Relaxed structures: amorphous Co62B33Ni5

A learned potential made each cell by melting and quenching, and DFT then relaxed it at 0 K.

A cell of the glass, with its volume free (B33Co61Ni5), relaxed in r2SCAN:
99
Lattice="9.5934 0 0 0 9.5934 0 0 0 9.5934" pbc="T T T"
Co 6.931 2.776 0.137
B 2.978 5.772 0.077
Co 6.499 5.373 0.209
B 8.329 1.137 0.628
Co 4.579 3.839 0.582
Co 8.83 8.439 0.812
B 4.902 8.859 0.814
Co 2.727 2.363 0.994
Co 8.628 4.491 0.964
Co 0.974 6.358 0.96
Co 6.673 7.627 1.042
Co 0.313 2.427 1.14
Ni 4.526 6.604 1.163
Co 4.931 1.426 1.309
B 1.287 8.44 1.323
Co 3.009 0.052 1.514
B 0.988 4.236 1.496
B 6.537 3.984 1.73
B 8.576 6.541 1.651
Co 6.914 0.323 2.011
Co 2.769 5.014 1.998
B 1.526 1.317 2.341
Co 7.73 2.502 2.321
Co 9.309 0.442 2.543
B 3.97 3.027 2.495
Co 2.863 7.538 2.527
Co 5.032 4.795 2.73
Co 7.287 5.62 2.852
Co 4.882 8.869 2.86
Co 1.795 3.142 3.097
Co 0.17 5.182 3.057
Co 0.513 7.667 3.082
Co 7.864 8.026 3.107
B 1.67 9.336 3.086
B 9.513 2.408 3.242
B 4.685 6.797 3.247
B 1.813 6.178 3.397
Ni 5.533 1.777 3.496
Co 3.259 1.207 3.581
B 8.391 3.84 3.682
B 6.136 7.56 3.789
Co 6.549 3.668 4.235
B 1.968 4.569 4.427
Co 4.006 3.559 4.549
Co 3.405 5.936 4.469
Co 6.559 9.568 4.546
Co 1.028 1.234 4.591
Co 8.055 1.744 4.574
B 8.914 7.015 4.604
Co 5.782 5.828 4.846
Co 2.226 8.512 4.817
B 4.604 0.4 4.935
Co 9.104 9.077 4.989
B 2.214 2.797 5.081
Co 0.248 3.563 5.064
Co 8.195 5.268 5.197
Co 1.065 6.191 5.235
Co 4.601 7.941 5.254
Ni 7.199 7.621 5.534
Co 5.678 2.058 5.918
B 5.75 4.207 6.01
Co 3.313 1.383 6.099
B 2.839 6.922 6.096
B 9.202 1.737 6.193
Co 2.438 4.402 6.433
B 4.163 3.349 6.549
B 1.292 7.83 6.513
Co 7.689 3.218 6.586
Ni 9.101 7.033 6.746
Co 7.685 0.545 6.83
B 5.741 7.391 6.824
Ni 1.248 2.459 6.943
Co 4.415 5.862 6.897
Co 5.37 9.465 6.963
Co 0.61 0.104 7.064
Co 6.93 5.699 7.223
Co 3.006 8.643 7.236
Co 9.491 4.658 7.375
B 6.573 1.911 7.828
Co 1.923 6.247 7.818
B 2.288 0.942 7.867
Co 5.576 3.79 7.939
Co 7.422 8.03 8.098
Co 3.349 2.692 8.239
B 3.42 4.684 8.283
Co 8.927 2.072 8.459
B 7.75 4.162 8.516
B 8.753 0.04 8.634
Co 0.612 7.964 8.602
Co 5.114 7.688 8.688
Co 3.961 0.415 8.918
B 1.402 2.255 8.914
B 4.71 5.642 8.925
B 5.16 2.086 9.013
Co 8.659 6.224 8.99
Co 6.548 0.338 9.223
Co 1.549 4.215 9.186
Co 1.07 0.434 9.586
Co 2.806 7.883 9.577

A cell of the glass, with its volume free (B33Co63Ni5), relaxed in r2SCAN:
101
Lattice="9.6785 0 0 0 9.6785 0 0 0 9.6785" pbc="T T T"
B 9.576 0.301 0.035
Co 2.574 0.119 0.095
B 6.304 7.351 0.1
Co 7.737 8.83 0.147
Co 0.319 2.409 0.181
Co 7.998 3.861 0.213
B 5.986 3.617 0.294
Co 8.315 6.415 0.373
B 6.473 0.783 0.485
Ni 4.996 8.981 0.581
B 1.766 3.838 0.667
Co 4.077 4.073 0.657
Co 2.226 5.855 0.812
Co 4.589 6.562 1.183
B 1.996 2.157 1.294
Co 3.961 1.757 1.442
B 0.461 6.599 1.409
Co 8.383 1.068 1.585
Co 0.15 4.601 1.656
Co 1.09 0.386 1.836
Co 6.304 2.436 1.822
Co 2.231 7.922 1.899
B 6.927 9.493 1.87
Co 6.848 5.031 2.008
Co 6.7 7.534 2.083
Co 9.102 8.237 2.094
B 3.392 9.545 2.082
B 8.206 3.178 2.172
B 8.636 6.145 2.326
Co 2.478 3.713 2.511
B 4.574 7.994 2.573
Co 5.273 0.197 2.803
Co 0.351 2.487 2.805
Ni 4.734 4.328 3.017
B 5.392 6.33 3.04
B 9.307 0.527 3.305
Co 3.383 6.474 3.395
Co 0.785 6.255 3.453
Co 2.867 1.334 3.558
B 6.638 3.596 3.556
B 0.834 4.247 3.733
Co 7.588 9.237 3.726
Ni 7.828 1.959 3.828
Co 8.558 4.465 3.798
Co 8.079 6.866 4.032
Co 0.852 8.643 3.988
Co 3.359 8.719 4.091
Co 5.313 2.102 4.211
B 3.553 3.109 4.19
B 0.954 1.207 4.252
B 1.784 2.866 4.298
Co 6.392 5.392 4.517
Co 5.718 7.844 4.493
Co 2.526 4.834 4.642
B 5.094 0.136 4.719
Co 9.175 0.445 5.414
B 3.756 1.052 5.426
Co 0.055 2.85 5.406
B 9.638 6.794 5.359
Ni 4.683 4.114 5.517
Ni 1.931 7.151 5.612
Co 1.938 0.232 5.719
Co 7.113 3.218 5.666
Co 6.747 0.493 5.78
Co 4.208 6.506 5.873
Co 7.983 8.054 5.938
B 0.42 8.476 6.141
Co 8.269 5.394 6.169
Co 2.542 2.872 6.253
Co 0.914 4.936 6.372
Co 4.321 8.893 6.356
B 2.995 4.903 6.517
Co 5.007 2.112 6.634
B 5.989 7.826 6.604
B 8.414 1.644 6.775
Co 6.093 5.634 6.841
B 6.715 1.645 7.379
Co 3.266 0.947 7.549
Co 0.019 6.905 7.524
Co 0.749 1.395 7.6
Co 8.922 3.458 7.616
Co 1.9 8.629 7.695
B 1.243 3.392 7.791
Co 8.969 9.207 7.786
Co 6.604 3.584 7.932
Co 4.256 4.17 7.894
Co 2.444 6.28 7.899
Co 7.328 7.237 8.023
Co 6.133 9.483 8.081
B 8.076 5.298 8.264
Co 4.828 7.321 8.306
B 3.91 9.007 8.45
Co 7.945 1.5 8.863
B 2.521 4.543 8.892
Co 0.47 5.004 8.928
Co 2.68 2.543 8.989
Co 5.24 1.952 9.118
B 3.884 5.77 9.189
Co 6.038 5.425 9.253
B 3.028 7.654 9.466
Co 0.723 8.014 9.632

A cell of the glass, with its volume free (B33Co61Ni5), relaxed in r2SCAN:
99
Lattice="9.5927 0 0 0 9.5927 0 0 0 9.5927" pbc="T T T"
Co 7.221 0.175 0.094
Co 4.92 1.622 0.084
Co 5.918 3.916 0.062
B 9.248 9.449 0.172
B 7.083 2.164 0.537
Co 1.83 4.559 0.573
Co 3.239 0.006 0.711
Co 6.517 7.433 0.805
Co 1.483 1.93 0.978
Co 7.896 5.548 1.027
Co 4.139 7.382 1.005
Co 3.683 3.517 1.184
Co 1.781 7.004 1.21
B 5.42 9.318 1.196
Co 9.499 3.608 1.31
B 0.201 5.759 1.324
Co 8.799 7.835 1.5
B 5.482 2.857 1.619
B 3.231 5.498 1.673
Co 1.002 9.359 1.689
Co 8.637 1.234 1.814
Co 7.292 3.514 2.029
Co 5.243 5.261 2.074
Co 6.265 1.184 2.281
B 2.657 8.461 2.315
Co 3.801 1.634 2.465
B 5.393 7.284 2.647
B 8.723 5.018 2.874
Ni 1.345 5.194 2.862
Co 4.444 9.044 2.917
Co 6.974 8.728 3.042
Co 1.79 2.801 3.076
Co 7.089 6.346 3.154
Co 3.422 6.8 3.235
B 9.17 9.099 3.235
B 0.398 1.156 3.321
Co 5.325 3.186 3.538
Co 1.162 7.707 3.527
Co 9.032 3.162 3.681
Co 2.213 0.292 3.771
B 7.04 4.306 3.763
Co 3.435 4.473 4.03
Co 8.009 1.097 4.187
B 0.265 5.979 4.302
Ni 8.609 7.515 4.498
Co 5.549 0.954 4.559
B 2.039 6.162 4.725
Co 5.265 7.749 4.744
B 3.842 0.026 4.911
Ni 3.361 2.145 4.865
Co 5.673 5.278 4.967
Co 1.189 4.34 5.149
Co 8.253 5.126 5.102
B 3.811 6.19 5.124
Ni 0.915 1.935 5.185
Co 6.833 3.048 5.415
Co 0.291 9.296 5.354
B 4.761 3.457 5.466
B 7 6.918 5.495
Co 2.799 7.951 5.532
B 0.774 7.36 5.558
B 9.064 3.328 5.749
Co 7.204 9.039 5.673
B 6.377 1.224 6.331
Co 8.407 1.586 6.535
Co 2.498 0.546 6.559
Co 3.191 4.151 6.604
B 6.882 5.608 6.639
Co 4.858 9.248 6.639
B 0.103 4.872 6.743
Co 4.589 6.56 6.934
Co 4.512 2.007 7.008
Co 1.682 6.177 6.952
Co 8.733 6.73 6.97
B 0.596 0.903 7.07
B 1.173 8.395 7.062
Co 5.539 4.207 7.221
Co 0.857 3.034 7.33
Co 8.024 3.953 7.389
Co 6.632 7.714 7.525
B 6.752 0.144 7.68
Co 8.764 9.133 7.763
Co 6.691 2.153 8.123
B 1.976 4.52 8.2
B 3.57 0.461 8.271
Co 2.988 7.931 8.251
Co 2.665 2.349 8.636
B 4.359 3.368 8.586
Co 6.803 5.723 8.607
Co 1.39 0.264 8.77
Co 9.564 5.184 8.796
B 1.991 6.162 8.943
B 5.126 6.957 8.894
Ni 0.536 7.574 8.898
Co 5.13 8.919 8.901
Co 9.025 1.922 9.002
Co 3.914 5.367 8.961
B 8.134 7.335 9.027
B 7.953 3.763 9.462

A cell of the glass, with its volume free (B33Co63Ni5), relaxed in r2SCAN:
101
Lattice="9.6903 0 0 0 9.6903 0 0 0 9.6903" pbc="T T T"
Co 2.319 9.246 0.1
Co 6.072 3.235 0.339
B 5.182 8.844 0.388
Co 4.352 1.291 0.521
Co 0.099 2.783 0.462
B 2.522 7.153 0.47
B 1.61 4.142 0.715
Co 7.517 1.284 0.875
Co 4.854 5.675 0.879
B 7.003 8.908 0.941
Ni 7.557 5.488 1.05
B 9.179 6.79 0.952
Co 3.588 3.642 1.102
Co 0.064 0.351 1.296
Co 2.145 1.75 1.341
Co 1.061 7.756 1.789
Co 3.708 8.21 1.751
Co 2.481 5.793 2.039
Ni 7.938 3.333 2.089
B 6.064 4.338 2.076
B 1.986 9.537 2.091
Co 5.678 0.06 2.153
Co 6.018 7.343 2.172
B 9.619 2.252 2.337
B 7.895 0.026 2.425
Co 5.231 2.456 2.496
Co 9.64 5.556 2.532
Co 8.318 7.714 2.491
Co 1.462 3.582 2.707
B 4.248 6.653 2.868
Co 3.596 0.779 2.978
B 6.753 1.425 3.111
Co 4.386 4.664 3.082
B 3.318 2.839 3.192
Co 7.315 5.361 3.421
Ni 1.122 1.143 3.472
B 1.124 6.956 3.583
Co 8.479 1.54 3.836
Co 2.225 8.652 3.834
Co 4.69 8.468 3.958
Co 6.676 3.265 4.213
Co 7.019 9.299 4.171
Co 9.155 3.781 4.399
Co 9.373 8.995 4.404
B 4.708 3.113 4.527
Co 1.244 5.213 4.591
Co 3.232 6.5 4.591
Co 6.622 7.141 4.597
B 1.309 2.866 4.665
Co 8.912 6.594 4.692
Co 5.29 1.18 4.868
Co 3.025 3.882 5.04
Co 2.717 1.325 5.123
Ni 5.298 5.246 5.109
B 7.944 2.655 5.62
Co 1.228 7.438 5.618
B 1.383 9.501 5.579
B 4.832 7.247 5.666
Co 0.138 1.496 5.827
Co 7.577 4.85 5.946
B 7.877 8.223 5.856
Co 3.41 8.832 5.943
B 9.56 5.015 6.22
Ni 5.8 8.904 6.313
Co 7.576 0.785 6.372
B 4.451 3.995 6.384
Co 1.168 3.507 6.54
Co 6.171 2.9 6.733
B 5.461 1.006 6.948
Co 3.794 2.197 6.918
Co 9.531 8.874 6.942
Co 3.922 6.03 7.007
Co 6.377 6.802 6.983
B 5.786 4.912 7.054
B 2.875 4.206 7.244
Co 1.526 5.776 7.15
Co 8.809 6.632 7.209
Co 1.791 0.683 7.474
Co 8.53 3.125 7.506
B 7.532 8.536 7.58
Co 2.284 8.005 7.691
B 0.571 2.309 7.975
Co 4.074 0.09 8.192
Co 7.2 4.977 8.418
Co 8.901 0.941 8.484
B 5.285 2 8.467
Co 4.571 4.015 8.46
B 5.299 5.921 8.544
B 7.124 2.129 8.553
Co 6.446 0.136 8.693
Co 2.286 2.917 8.818
Co 0.099 4.78 8.802
B 0.624 9.187 8.851
Co 4.109 7.527 9.018
B 8.408 6.402 9.141
Co 0.78 7.103 9.105
Co 2.678 5.382 9.204
B 1.117 1.213 9.333
Co 6.478 7.29 9.407
Co 8.519 8.443 9.399
B 8.017 3.504 9.614
